Relaxed structures from a DFT study of SiBr3I adsorbed on Mo/Si-terminated tetragonal MoSi2(110)

They can include metastable forms and reference structures, such as a clean host or a free molecule. Learned potentials proposed many of the starting structures, and made any amorphous part.

A slab (Br3IMo28Si57), relaxed in rev-vdW-DF2 with the first 42 atoms held:
89
Lattice="12.0174 0 0 -6.0044 10.4182 0 0 0 25" pbc="T T F"
Si 10.746 0.245 6
Mo 8.155 0.744 6
Si 5.564 1.243 6
Si 3.021 1.733 6
Mo 0.43 2.232 6
Si 9.857 2.732 6
Si 7.314 3.222 6
Mo 4.723 3.721 6
Si 2.132 4.22 6
Si -0.411 4.71 6
Mo -3.002 5.209 6
Si 6.424 5.708 6
Si 3.881 6.198 6
Mo 1.29 6.697 6
Si -1.301 7.197 6
Si -3.844 7.686 6
Mo 5.583 8.186 6
Si 2.992 8.685 6
Si 0.449 9.175 6
Mo -2.142 9.674 6
Si -4.733 10.173 6
Mo 0 0 8.274
Si 9.426 0.499 8.274
Si 6.884 0.989 8.274
Mo 4.293 1.488 8.274
Si 1.702 1.988 8.274
Si -0.841 2.477 8.274
Mo 8.585 2.977 8.274
Si 5.994 3.476 8.274
Si 3.451 3.966 8.274
Mo 0.86 4.465 8.274
Si -1.731 4.964 8.274
Si 7.744 5.454 8.274
Mo 5.153 5.953 8.274
Si 2.562 6.452 8.274
Si 0.019 6.942 8.274
Mo -2.572 7.441 8.274
Si 6.854 7.941 8.274
Si 4.312 8.431 8.274
Mo 1.721 8.93 8.274
Si -0.871 9.429 8.274
Si -3.413 9.919 8.274
Mo 8.154 0.753 10.521
Mo 0.432 2.243 10.523
Mo 4.72 3.724 10.511
Mo 1.29 6.683 10.521
Mo 5.577 8.185 10.509
Mo -2.148 9.666 10.521
Si 10.743 0.246 10.56
Si 5.564 1.245 10.564
Si 3.019 1.734 10.561
Si 9.853 2.739 10.577
Si 7.306 3.222 10.574
Si 2.137 4.218 10.569
Si -0.414 4.71 10.608
Mo 9.013 5.21 10.554
Si 6.422 5.71 10.563
Si 3.881 6.199 10.568
Si -1.307 7.19 10.578
Si -3.851 7.688 10.573
Si 2.992 8.685 10.558
Si 0.447 9.174 10.554
Si -4.735 10.172 10.566
Mo 12.012 0.007 12.713
Mo 4.287 1.485 12.71
Mo 5.158 5.962 12.722
Mo 1.714 8.922 12.702
Si 9.401 0.462 12.812
Si 6.895 0.959 12.812
Si 1.682 1.958 12.814
Si -0.828 2.468 12.791
Mo 8.569 2.947 12.773
Si 5.948 3.476 12.818
Si 3.484 3.967 12.822
Mo 0.885 4.46 12.785
Si 7.76 5.445 12.805
Si 2.557 6.479 12.812
Si 0.043 6.952 12.779
Mo -2.575 7.469 12.775
Si 6.82 7.955 12.807
Si 4.332 8.43 12.821
Si -0.88 9.461 12.809
Si -3.393 9.942 12.818
Si -1.742 4.958 13.056
Br -2.442 7.425 15.431
Br 0.844 4.495 15.46
I 8.638 2.911 15.6
Si -1.623 5.029 15.603
Br -1.55 5.147 17.897

A slab (Br3IMo28Si57), relaxed in rev-vdW-DF2 with the first 42 atoms held:
89
Lattice="12.0174 0 0 -6.0044 10.4182 0 0 0 25" pbc="T T F"
Si 10.746 0.245 6
Mo 8.155 0.744 6
Si 5.564 1.243 6
Si 3.021 1.733 6
Mo 0.43 2.232 6
Si 9.857 2.732 6
Si 7.314 3.222 6
Mo 4.723 3.721 6
Si 2.132 4.22 6
Si -0.411 4.71 6
Mo -3.002 5.209 6
Si 6.424 5.708 6
Si 3.881 6.198 6
Mo 1.29 6.697 6
Si -1.301 7.197 6
Si -3.844 7.686 6
Mo 5.583 8.186 6
Si 2.992 8.685 6
Si 0.449 9.175 6
Mo -2.142 9.674 6
Si -4.733 10.173 6
Mo 0 0 8.274
Si 9.426 0.499 8.274
Si 6.884 0.989 8.274
Mo 4.293 1.488 8.274
Si 1.702 1.988 8.274
Si -0.841 2.477 8.274
Mo 8.585 2.977 8.274
Si 5.994 3.476 8.274
Si 3.451 3.966 8.274
Mo 0.86 4.465 8.274
Si -1.731 4.964 8.274
Si 7.744 5.454 8.274
Mo 5.153 5.953 8.274
Si 2.562 6.452 8.274
Si 0.019 6.942 8.274
Mo -2.572 7.441 8.274
Si 6.854 7.941 8.274
Si 4.312 8.431 8.274
Mo 1.721 8.93 8.274
Si -0.871 9.429 8.274
Si -3.413 9.919 8.274
Mo 8.155 0.73 10.522
Mo 0.424 2.232 10.509
Mo 4.718 3.713 10.522
Mo -3.003 5.219 10.523
Mo 1.293 6.708 10.521
Mo 5.581 8.189 10.512
Si 10.745 0.245 10.569
Si 5.559 1.238 10.577
Si 3.014 1.736 10.572
Si 9.856 2.732 10.559
Si 7.312 3.221 10.555
Si 2.13 4.219 10.566
Si -0.414 4.71 10.561
Si 6.425 5.709 10.566
Si 3.88 6.199 10.561
Si -1.306 7.203 10.576
Si -3.851 7.686 10.575
Si 2.998 8.683 10.57
Si 0.447 9.175 10.603
Mo -2.143 9.674 10.552
Si -4.736 10.175 10.561
Mo 0.006 0.008 12.722
Mo 8.579 2.969 12.703
Mo 0.854 4.472 12.713
Mo 5.147 5.951 12.71
Si 9.419 0.524 12.816
Si 6.908 1 12.784
Mo 4.29 1.516 12.774
Si 1.667 2.002 12.807
Si -0.822 2.475 12.822
Si 5.984 3.508 12.812
Si 3.471 3.99 12.819
Si -1.757 4.928 12.814
Si 7.759 5.426 12.819
Si 2.543 6.423 12.814
Si 0.036 6.931 12.781
Mo -2.585 7.415 12.778
Si 6.809 7.94 12.819
Si 4.344 8.433 12.825
Mo 1.742 8.925 12.784
Si -3.402 9.917 12.796
Si -0.881 9.426 13.026
Br 4.402 1.432 15.428
Br -2.44 7.434 15.435
Br 1.66 8.938 15.459
Si -0.835 9.414 15.561
I -0.868 9.427 18.091
